Relaxed structures: P-3m1 CaO2H2(0001) on I-42d CuGaS2(101)

8 cells of CaO2H2(0001) on 3 of CuGaS2(101), with [1-100] along [11-1]; the film is strained by +4.1% and +1.4% in the plane and −2.2% along its normal. The learned potential PET-MAD placed the film on the substrate, for up to three pairs of terminations. DFT then relaxed up to 6 Å on each side of the interface, with the rest of the substrate held and the rest of the film rigid, and the same atoms of each slab alone.

The interface (32 Ca, 30 Cu, 30 Ga, 64 H, 64 O and 60 S atoms), relaxed in r2SCAN+rVV10:
280
Lattice="-2.6528 5.8653 0 -13.2638 -5.8653 0 0 0 56" pbc="T T F"
S -14.59 -0.834 6.809
S -9.284 -0.834 6.809
S -3.979 -0.834 6.809
S -11.998 -3.13 7.796
S -9.345 2.735 7.796
S -4.04 2.735 7.796
Ga -13.644 0.771 7.934
Ga -8.339 0.771 7.934
Ga -3.034 0.771 7.934
Ga -10.619 -1.472 8.488
Ga -5.313 -1.472 8.488
Ga -2.661 4.394 8.488
S -11.863 0.371 9.217
S -6.557 0.371 9.217
S -1.252 0.371 9.217
Cu -13.165 -3.69 9.677
Cu -10.512 2.175 9.677
Cu -5.207 2.175 9.677
S -14.603 -1.992 10.319
S -9.297 -1.992 10.319
S -6.644 3.873 10.319
Cu -13.297 -0.219 10.899
Cu -7.991 -0.219 10.899
Cu -2.686 -0.22 10.899
S -11.937 -4.296 11.511
S -9.284 1.569 11.511
S -3.979 1.569 11.511
Ga -10.611 -2.533 12.101
Ga -7.958 3.332 12.101
Ga -2.653 3.332 12.101
S -11.94 -0.767 12.692
S -6.634 -0.767 12.692
S -3.982 5.098 12.692
Ga -13.264 -4.866 13.283
Ga -10.611 0.999 13.283
Ga -5.306 0.999 13.283
S -9.285 -3.099 13.877
S -6.632 2.767 13.877
S -1.326 2.767 13.877
Cu -13.264 -1.333 14.466
Cu -7.958 -1.333 14.466
Cu -5.306 4.532 14.466
S -14.588 0.433 15.058
S -9.282 0.433 15.058
S -3.977 0.433 15.058
Cu -10.611 -3.666 15.649
Cu -7.958 2.199 15.649
Cu -2.653 2.199 15.649
S -11.937 -1.901 16.239
S -6.632 -1.901 16.239
S -3.979 3.964 16.239
Ga -10.611 -0.134 16.832
Ga -5.306 -0.134 16.832
Ga -2.653 5.732 16.832
S -11.94 1.633 17.424
S -6.634 1.633 17.424
S -1.329 1.633 17.424
Ga -13.264 -2.466 18.015
Ga -7.958 -2.466 18.015
Ga -5.306 3.399 18.015
S -14.59 -0.699 18.609
S -9.285 -0.699 18.609
S -3.979 -0.699 18.609
Cu -13.264 1.066 19.198
Cu -7.958 1.066 19.198
Cu -2.653 1.066 19.198
S -11.935 -3.033 19.79
S -9.282 2.832 19.79
S -3.977 2.832 19.79
Cu -10.611 -1.267 20.381
Cu -5.306 -1.267 20.381
Cu -2.653 4.599 20.381
S -11.937 0.499 20.971
S -6.632 0.499 20.971
S -1.326 0.499 20.971
Ga -13.264 -3.599 21.564
Ga -10.611 2.266 21.564
Ga -5.306 2.266 21.564
S -14.593 -1.833 22.156
S -9.287 -1.833 22.156
S -6.634 4.032 22.156
Ga -13.264 -0.067 22.747
Ga -7.958 -0.067 22.747
Ga -2.653 -0.067 22.747
S -11.937 -4.165 23.341
S -9.285 1.701 23.341
S -3.979 1.701 23.341
Cu -10.611 -2.4 23.93
Cu -7.958 3.466 23.93
Cu -2.653 3.466 23.93
S -11.927 -0.629 24.512
S -6.635 -0.641 24.519
S -3.958 5.242 24.515
Cu -10.609 1.137 25.113
Cu -5.336 1.136 25.096
Cu -13.221 -4.741 25.155
S -14.561 -2.958 25.668
S -9.273 -2.954 25.682
S -6.66 2.889 25.703
Ga -5.322 4.641 26.247
Ga -13.24 -1.2 26.29
Ga -7.928 -1.229 26.327
S -3.956 0.572 26.817
S -14.496 0.614 26.913
S -9.269 0.558 26.855
Ga -7.969 2.33 27.539
Ga -2.591 2.31 27.46
Ga -10.431 -3.505 27.579
S -3.905 4.139 28.016
S -6.673 -1.797 28.146
S -11.852 -1.709 28.073
Cu -5.612 0.199 28.202
Cu -10.885 0.334 28.338
Cu -0.274 0.342 28.283
Cu -13.358 -2.904 28.999
Cu -5.34 2.9 28.995
S -6.928 1.559 29.387
S -1.698 1.627 29.401
S -9.371 -4.018 29.46
Cu -8.118 -2.375 30.177
H -6.993 -0.484 30.94
H -9.984 1.318 31.023
H -10.572 -2.25 31.091
H -13.334 0.061 31.12
H -3.672 0.894 31.119
H -3.408 4.51 31.103
H -13.713 -3.609 31.244
H -6.704 2.974 31.188
O -7.383 -1.163 31.506
O -10.481 -2.166 32.045
O -10.004 1.448 31.977
O -13.405 -0.019 32.077
O -3.803 0.829 32.07
O -6.694 3.037 32.149
O -3.439 4.478 32.065
O -13.658 -3.605 32.203
Ca -9.518 -4.126 33.042
Ca -9.218 -0.494 33.049
Ca -6.182 -2.694 33.056
Ca -12.806 -5.554 33.185
Ca -12.493 -1.888 33.225
Ca -2.869 -1.091 33.153
Ca -5.774 1.177 33.235
Ca -2.52 2.555 33.155
O -8.257 -2.39 34.135
O -7.941 1.215 34.139
O -5.065 -0.878 34.162
O -11.23 -0.143 34.234
O -11.54 -3.845 34.288
O -14.605 -1.615 34.319
O -1.683 0.592 34.291
O -4.621 2.83 34.305
H -8.31 -2.412 35.097
H -5.134 -0.906 35.124
H -7.978 1.165 35.102
H -11.498 -3.917 35.248
H -11.225 -0.129 35.198
H -14.633 -1.658 35.281
H -1.662 0.605 35.255
H -4.569 2.837 35.268
H -13.663 -3.625 35.748
H -10.43 -2.191 35.749
H -7.113 -0.739 35.749
H -13.377 0.003 35.748
H -3.711 0.759 35.749
H -10.072 1.497 35.748
H -6.714 2.984 35.748
H -3.411 4.479 35.749
O -13.696 -3.631 36.711
O -10.38 -2.165 36.711
O -7.064 -0.698 36.711
O -13.365 0.035 36.711
O -3.749 0.768 36.711
O -10.049 1.501 36.711
O -6.733 2.967 36.711
O -3.417 4.434 36.711
Ca -12.813 -5.575 37.82
Ca -9.497 -4.109 37.82
Ca -6.181 -2.642 37.82
Ca -12.481 -1.909 37.82
Ca -2.865 -1.176 37.82
Ca -9.165 -0.443 37.82
Ca -5.849 1.024 37.82
Ca -2.534 2.49 37.82
O -11.6 -3.854 38.931
O -8.284 -2.388 38.931
O -14.584 -1.655 38.931
O -4.968 -0.922 38.931
O -11.268 -0.189 38.931
O -1.652 0.544 38.931
O -7.952 1.278 38.931
O -4.636 2.744 38.931
H -11.599 -3.859 39.898
H -8.283 -2.393 39.898
H -14.583 -1.659 39.898
H -4.967 -0.926 39.898
H -11.267 -0.193 39.898
H -1.651 0.54 39.898
H -7.951 1.273 39.898
H -4.636 2.74 39.898
H -13.694 -3.63 40.37
H -10.379 -2.163 40.37
H -7.063 -0.697 40.37
H -13.363 0.036 40.37
H -3.747 0.769 40.37
H -10.047 1.503 40.37
H -6.731 2.969 40.37
H -3.415 4.435 40.37
O -13.696 -3.631 41.336
O -10.38 -2.165 41.336
O -7.064 -0.698 41.336
O -13.365 0.035 41.336
O -3.749 0.768 41.336
O -10.049 1.501 41.336
O -6.733 2.967 41.336
O -3.417 4.434 41.336
Ca -12.813 -5.575 42.445
Ca -9.497 -4.109 42.445
Ca -6.181 -2.642 42.445
Ca -12.481 -1.909 42.445
Ca -2.865 -1.176 42.445
Ca -9.165 -0.443 42.445
Ca -5.849 1.024 42.445
Ca -2.534 2.49 42.445
O -11.6 -3.854 43.556
O -8.284 -2.388 43.556
O -14.584 -1.655 43.556
O -4.968 -0.922 43.556
O -11.268 -0.189 43.556
O -1.652 0.544 43.556
O -7.952 1.278 43.556
O -4.636 2.744 43.556
H -11.597 -3.858 44.518
H -8.281 -2.392 44.518
H -14.582 -1.658 44.518
H -4.965 -0.925 44.518
H -11.266 -0.192 44.518
H -1.649 0.541 44.518
H -7.95 1.274 44.518
H -4.634 2.741 44.518
H -13.679 -3.639 45.063
H -10.363 -2.172 45.063
H -7.047 -0.706 45.063
H -13.348 0.027 45.063
H -3.731 0.76 45.063
H -10.032 1.494 45.063
H -6.716 2.96 45.063
H -3.4 4.426 45.063
O -13.677 -3.637 46.024
O -10.361 -2.17 46.024
O -7.045 -0.704 46.024
O -13.345 0.029 46.024
O -3.729 0.762 46.024
O -10.029 1.495 46.024
O -6.713 2.962 46.024
O -3.397 4.428 46.024
Ca -12.793 -5.579 47.13
Ca -9.477 -4.112 47.13
Ca -6.161 -2.646 47.13
Ca -12.461 -1.913 47.13
Ca -2.845 -1.18 47.13
Ca -9.146 -0.446 47.13
Ca -5.83 1.02 47.13
Ca -2.514 2.486 47.13
O -11.58 -3.853 48.227
O -8.264 -2.387 48.227
O -14.564 -1.654 48.227
O -4.948 -0.92 48.227
O -11.248 -0.187 48.227
O -1.632 0.546 48.227
O -7.932 1.279 48.227
O -4.616 2.745 48.227
H -11.574 -3.867 49.186
H -8.258 -2.401 49.186
H -14.558 -1.668 49.186
H -4.942 -0.935 49.186
H -11.243 -0.201 49.186
H -1.626 0.532 49.186
H -7.926 1.265 49.186
H -4.611 2.731 49.186

The strained slab of P-3m1 CaO2H2(0001) alone (32 Ca, 64 H and 64 O atoms), relaxed in r2SCAN+rVV10:
160
Lattice="-2.6528 5.8653 0 -13.2638 -5.8653 0 0 0 32" pbc="T T F"
H -13.705 -3.649 6.944
H -10.387 -2.181 6.944
H -7.075 -0.716 6.943
H -13.371 0.019 6.944
H -3.752 0.753 6.944
H -10.055 1.484 6.944
H -6.74 2.955 6.943
H -3.422 4.416 6.945
O -13.706 -3.651 7.904
O -10.39 -2.185 7.904
O -7.075 -0.719 7.903
O -13.374 0.015 7.904
O -3.757 0.748 7.903
O -10.059 1.481 7.904
O -6.743 2.948 7.902
O -3.426 4.413 7.904
Ca -12.822 -5.592 9.001
Ca -9.506 -4.125 9
Ca -6.19 -2.659 8.999
Ca -12.491 -1.926 9
Ca -2.874 -1.193 9
Ca -9.175 -0.46 9.001
Ca -5.859 1.007 8.998
Ca -2.543 2.473 9.002
O -11.607 -3.868 10.107
O -8.291 -2.402 10.107
O -14.591 -1.669 10.107
O -4.975 -0.935 10.106
O -11.275 -0.203 10.107
O -1.659 0.53 10.108
O -7.959 1.264 10.106
O -4.644 2.73 10.107
H -11.609 -3.875 11.071
H -8.29 -2.41 11.071
H -14.591 -1.676 11.071
H -4.978 -0.941 11.07
H -11.277 -0.211 11.071
H -1.66 0.521 11.072
H -7.959 1.258 11.07
H -4.647 2.721 11.071
H -13.703 -3.659 11.614
H -10.385 -2.192 11.614
H -7.071 -0.724 11.614
H -13.371 0.009 11.614
H -3.755 0.741 11.614
H -10.055 1.473 11.614
H -6.739 2.942 11.614
H -3.422 4.405 11.614
O -13.7 -3.659 12.578
O -10.384 -2.193 12.578
O -7.068 -0.727 12.578
O -13.368 0.006 12.578
O -3.752 0.74 12.578
O -10.053 1.473 12.578
O -6.737 2.939 12.578
O -3.421 4.405 12.578
Ca -12.817 -5.603 13.687
Ca -9.501 -4.137 13.687
Ca -6.185 -2.671 13.687
Ca -12.485 -1.937 13.687
Ca -2.869 -1.204 13.687
Ca -9.169 -0.471 13.687
Ca -5.853 0.995 13.687
Ca -2.537 2.462 13.687
O -11.604 -3.883 14.797
O -8.287 -2.417 14.797
O -14.588 -1.683 14.797
O -4.972 -0.95 14.797
O -11.272 -0.217 14.797
O -1.656 0.516 14.797
O -7.956 1.249 14.797
O -4.64 2.716 14.797
H -11.603 -3.887 15.765
H -8.287 -2.421 15.765
H -14.587 -1.688 15.765
H -4.971 -0.955 15.765
H -11.271 -0.221 15.765
H -1.655 0.512 15.765
H -7.955 1.245 15.765
H -4.639 2.711 15.765
H -13.698 -3.658 16.236
H -10.382 -2.191 16.236
H -7.066 -0.725 16.236
H -13.367 0.008 16.236
H -3.75 0.741 16.236
H -10.05 1.474 16.236
H -6.735 2.941 16.236
H -3.419 4.407 16.236
O -13.7 -3.659 17.203
O -10.384 -2.193 17.203
O -7.068 -0.727 17.203
O -13.368 0.006 17.203
O -3.752 0.74 17.203
O -10.053 1.473 17.203
O -6.737 2.939 17.203
O -3.421 4.405 17.203
Ca -12.817 -5.603 18.312
Ca -9.501 -4.137 18.312
Ca -6.185 -2.671 18.312
Ca -12.485 -1.937 18.312
Ca -2.869 -1.204 18.312
Ca -9.169 -0.471 18.312
Ca -5.853 0.995 18.312
Ca -2.537 2.462 18.312
O -11.604 -3.883 19.422
O -8.287 -2.417 19.422
O -14.588 -1.683 19.422
O -4.972 -0.95 19.422
O -11.272 -0.217 19.422
O -1.656 0.516 19.422
O -7.956 1.249 19.422
O -4.64 2.716 19.422
H -11.601 -3.886 20.384
H -8.285 -2.42 20.384
H -14.585 -1.687 20.384
H -4.969 -0.954 20.384
H -11.269 -0.22 20.384
H -1.653 0.513 20.384
H -7.953 1.246 20.384
H -4.637 2.712 20.384
H -13.683 -3.667 20.929
H -10.367 -2.2 20.929
H -7.051 -0.734 20.929
H -13.351 -0.001 20.929
H -3.735 0.732 20.929
H -10.035 1.465 20.929
H -6.719 2.932 20.929
H -3.403 4.398 20.929
O -13.68 -3.665 21.891
O -10.364 -2.199 21.891
O -7.048 -0.732 21.891
O -13.349 0.001 21.891
O -3.732 0.734 21.891
O -10.033 1.467 21.891
O -6.717 2.933 21.891
O -3.401 4.4 21.891
Ca -12.797 -5.607 22.996
Ca -9.481 -4.141 22.996
Ca -6.165 -2.674 22.996
Ca -12.465 -1.941 22.996
Ca -2.849 -1.208 22.996
Ca -9.149 -0.475 22.996
Ca -5.833 0.992 22.996
Ca -2.517 2.458 22.996
O -11.583 -3.881 24.094
O -8.267 -2.415 24.094
O -14.568 -1.682 24.094
O -4.952 -0.949 24.094
O -11.252 -0.215 24.094
O -1.635 0.518 24.094
O -7.936 1.251 24.094
O -4.62 2.717 24.094
H -11.578 -3.895 25.053
H -8.262 -2.429 25.053
H -14.562 -1.696 25.053
H -4.946 -0.963 25.053
H -11.246 -0.23 25.053
H -1.63 0.504 25.053
H -7.93 1.237 25.053
H -4.614 2.703 25.053

The interface (32 Ca, 30 Cu, 30 Ga, 64 H, 64 O and 60 S atoms), relaxed in r2SCAN+rVV10:
280
Lattice="-2.6528 5.8653 0 -13.2638 -5.8653 0 0 0 56" pbc="T T F"
S -12.258 1.563 6.716
S -6.952 1.563 6.716
S -1.647 1.563 6.716
Cu -13.337 -5.598 7.271
Cu -10.684 0.267 7.271
Cu -5.378 0.267 7.271
Cu -13.569 -3.011 7.923
Cu -8.263 -3.011 7.923
Cu -5.611 2.854 7.923
S -14.495 -0.915 8.223
S -9.19 -0.915 8.223
S -3.884 -0.915 8.223
Ga -13.179 0.956 8.674
Ga -7.873 0.956 8.674
Ga -2.568 0.956 8.674
S -11.903 -3.18 9.379
S -9.251 2.685 9.379
S -3.945 2.685 9.379
Ga -10.619 -1.379 9.969
Ga -5.313 -1.379 9.969
Ga -2.66 4.486 9.969
S -11.946 0.38 10.553
S -6.64 0.38 10.553
S -1.335 0.38 10.553
Cu -13.263 -3.727 11.13
Cu -10.61 2.138 11.13
Cu -5.305 2.138 11.13
S -14.588 -1.967 11.73
S -9.282 -1.967 11.73
S -6.629 3.899 11.73
Cu -13.264 -0.2 12.321
Cu -7.958 -0.2 12.321
Cu -2.653 -0.2 12.321
S -11.937 -4.301 12.911
S -9.285 1.565 12.911
S -3.979 1.565 12.911
Ga -10.611 -2.533 13.504
Ga -7.958 3.332 13.504
Ga -2.653 3.332 13.504
S -11.94 -0.767 14.096
S -6.634 -0.767 14.096
S -3.982 5.098 14.096
Ga -13.264 -4.866 14.687
Ga -10.611 0.999 14.687
Ga -5.306 0.999 14.687
S -9.285 -3.099 15.281
S -6.632 2.767 15.281
S -1.326 2.767 15.281
Cu -13.264 -1.333 15.87
Cu -7.958 -1.333 15.87
Cu -5.306 4.532 15.87
S -14.588 0.433 16.462
S -9.282 0.433 16.462
S -3.977 0.433 16.462
Cu -10.611 -3.666 17.053
Cu -7.958 2.199 17.053
Cu -2.653 2.199 17.053
S -11.937 -1.901 17.642
S -6.632 -1.901 17.642
S -3.979 3.964 17.642
Ga -10.611 -0.134 18.236
Ga -5.306 -0.134 18.236
Ga -2.653 5.732 18.236
S -11.94 1.633 18.828
S -6.634 1.633 18.828
S -1.329 1.633 18.828
Ga -13.264 -2.466 19.419
Ga -7.958 -2.466 19.419
Ga -5.306 3.399 19.419
S -14.59 -0.699 20.013
S -9.285 -0.699 20.013
S -3.979 -0.699 20.013
Cu -13.264 1.066 20.602
Cu -7.958 1.066 20.602
Cu -2.653 1.066 20.602
S -11.935 -3.033 21.193
S -9.282 2.832 21.193
S -3.977 2.832 21.193
Cu -10.611 -1.267 21.785
Cu -5.306 -1.267 21.785
Cu -2.653 4.599 21.785
S -11.937 0.499 22.374
S -6.632 0.499 22.374
S -1.326 0.499 22.374
Ga -13.264 -3.599 22.968
Ga -10.611 2.266 22.968
Ga -5.306 2.266 22.968
S -14.593 -1.833 23.559
S -9.287 -1.833 23.559
S -6.634 4.032 23.559
Ga -2.646 -0.069 24.148
Ga -13.253 -0.073 24.15
Ga -7.947 -0.071 24.151
S -11.934 -4.179 24.744
S -9.277 1.69 24.746
S -3.979 1.688 24.747
Cu -10.616 -2.403 25.345
Cu -2.657 3.465 25.348
Cu -7.954 3.465 25.357
S -11.939 -0.631 25.926
S -6.632 -0.625 25.929
S -3.986 5.235 25.922
Cu -13.182 -4.804 26.572
Cu -10.53 1.067 26.572
Cu -5.223 1.074 26.583
S -14.508 -2.994 27.035
S -9.198 -2.985 27.034
S -6.547 2.887 27.06
Ga -13.254 -1.154 27.747
Ga -7.952 -1.141 27.746
Ga -2.641 -1.128 27.755
Ga -10.952 -3.4 28.337
S -14.632 0.508 28.434
S -9.335 0.513 28.444
Ga -8.309 2.476 28.36
Ga -2.993 2.485 28.359
S -4.025 0.528 28.456
S -11.946 -1.803 29.433
S -6.64 -1.775 29.436
S -3.921 4.148 29.417
H -14.836 -1.503 31.118
H -1.913 0.438 31.139
H -8.344 1.104 31.148
H -12.035 -3.838 31.164
H -8.486 -2.316 31.168
H -5.147 -0.76 31.189
H -11.407 -0.099 31.18
H -4.956 2.847 31.204
O -11.869 -3.842 32.109
O -8.598 -2.327 32.122
O -14.864 -1.618 32.071
O -5.206 -0.861 32.142
O -11.519 -0.104 32.133
O -1.929 0.572 32.09
O -8.225 1.305 32.08
O -4.938 2.766 32.16
Ca -13.089 -5.547 33.208
Ca -9.779 -4.063 33.204
Ca -6.459 -2.603 33.161
Ca -12.755 -1.867 33.162
Ca -6.128 1.055 33.222
Ca -2.812 2.52 33.173
Ca -3.139 -1.145 33.253
Ca -9.446 -0.402 33.255
O -13.977 -3.588 34.285
O -10.676 -2.13 34.316
O -7.336 -0.675 34.32
O -13.639 0.06 34.302
O -4.012 0.814 34.331
O -10.32 1.56 34.319
O -7.038 2.993 34.317
O -3.673 4.461 34.319
H -13.993 -3.574 35.249
H -10.713 -2.141 35.279
H -7.302 -0.697 35.283
H -13.622 0.053 35.266
H -3.999 0.857 35.293
H -10.314 1.609 35.282
H -7.085 2.982 35.279
H -3.654 4.448 35.283
H -11.894 -3.829 35.822
H -8.584 -2.337 35.822
H -14.857 -1.61 35.821
H -5.224 -0.865 35.822
H -11.534 -0.131 35.822
H -1.93 0.577 35.822
H -8.241 1.293 35.822
H -4.939 2.79 35.822
O -11.883 -3.812 36.786
O -8.567 -2.345 36.786
O -14.867 -1.612 36.786
O -5.251 -0.879 36.786
O -11.551 -0.146 36.786
O -1.935 0.587 36.786
O -8.235 1.32 36.786
O -4.919 2.787 36.786
Ca -13.098 -5.534 37.895
Ca -9.782 -4.067 37.895
Ca -6.466 -2.601 37.895
Ca -12.766 -1.868 37.895
Ca -3.15 -1.135 37.895
Ca -9.45 -0.402 37.895
Ca -6.134 1.065 37.895
Ca -2.819 2.531 37.895
O -13.979 -3.588 39.005
O -10.664 -2.122 39.005
O -7.348 -0.656 39.005
O -13.648 0.077 39.005
O -4.032 0.811 39.005
O -10.332 1.544 39.005
O -7.016 3.01 39.005
O -3.7 4.476 39.005
H -13.98 -3.584 39.972
H -10.664 -2.118 39.972
H -7.348 -0.651 39.972
H -13.649 0.082 39.972
H -4.032 0.815 39.972
H -10.333 1.548 39.972
H -7.017 3.014 39.972
H -3.701 4.481 39.972
H -11.885 -3.813 40.444
H -8.569 -2.347 40.444
H -14.869 -1.614 40.444
H -5.253 -0.881 40.444
H -11.553 -0.148 40.444
H -1.937 0.586 40.444
H -8.237 1.319 40.444
H -4.921 2.785 40.444
O -11.883 -3.812 41.411
O -8.567 -2.345 41.411
O -14.867 -1.612 41.411
O -5.251 -0.879 41.411
O -11.551 -0.146 41.411
O -1.935 0.587 41.411
O -8.235 1.32 41.411
O -4.919 2.787 41.411
Ca -13.098 -5.534 42.52
Ca -9.782 -4.067 42.52
Ca -6.466 -2.601 42.52
Ca -12.766 -1.868 42.52
Ca -3.15 -1.135 42.52
Ca -9.45 -0.402 42.52
Ca -6.134 1.065 42.52
Ca -2.819 2.531 42.52
O -13.979 -3.588 43.63
O -10.664 -2.122 43.63
O -7.348 -0.656 43.63
O -13.648 0.077 43.63
O -4.032 0.811 43.63
O -10.332 1.544 43.63
O -7.016 3.01 43.63
O -3.7 4.476 43.63
H -13.982 -3.585 44.592
H -10.666 -2.119 44.592
H -7.35 -0.652 44.592
H -13.65 0.081 44.592
H -4.034 0.814 44.592
H -10.335 1.547 44.592
H -7.019 3.013 44.592
H -3.703 4.48 44.592
H -11.9 -3.804 45.137
H -8.584 -2.338 45.137
H -14.884 -1.605 45.137
H -5.268 -0.872 45.137
H -11.569 -0.139 45.137
H -1.952 0.595 45.137
H -8.253 1.328 45.137
H -4.937 2.794 45.137
O -11.902 -3.806 46.098
O -8.587 -2.34 46.098
O -14.887 -1.607 46.098
O -5.271 -0.874 46.098
O -11.571 -0.14 46.098
O -1.955 0.593 46.098
O -8.255 1.326 46.098
O -4.939 2.792 46.098
Ca -13.118 -5.53 47.204
Ca -9.802 -4.064 47.204
Ca -6.486 -2.598 47.204
Ca -12.786 -1.864 47.204
Ca -3.17 -1.131 47.204
Ca -9.47 -0.398 47.204
Ca -6.154 1.068 47.204
Ca -2.838 2.535 47.204
O -13.999 -3.59 48.302
O -10.684 -2.124 48.302
O -7.368 -0.657 48.302
O -13.668 0.076 48.302
O -4.052 0.809 48.302
O -10.352 1.542 48.302
O -7.036 3.009 48.302
O -3.72 4.475 48.302
H -14.005 -3.576 49.26
H -10.689 -2.11 49.26
H -7.373 -0.643 49.26
H -13.674 0.09 49.26
H -4.057 0.823 49.26
H -10.358 1.556 49.26
H -7.042 3.023 49.26
H -3.726 4.489 49.26
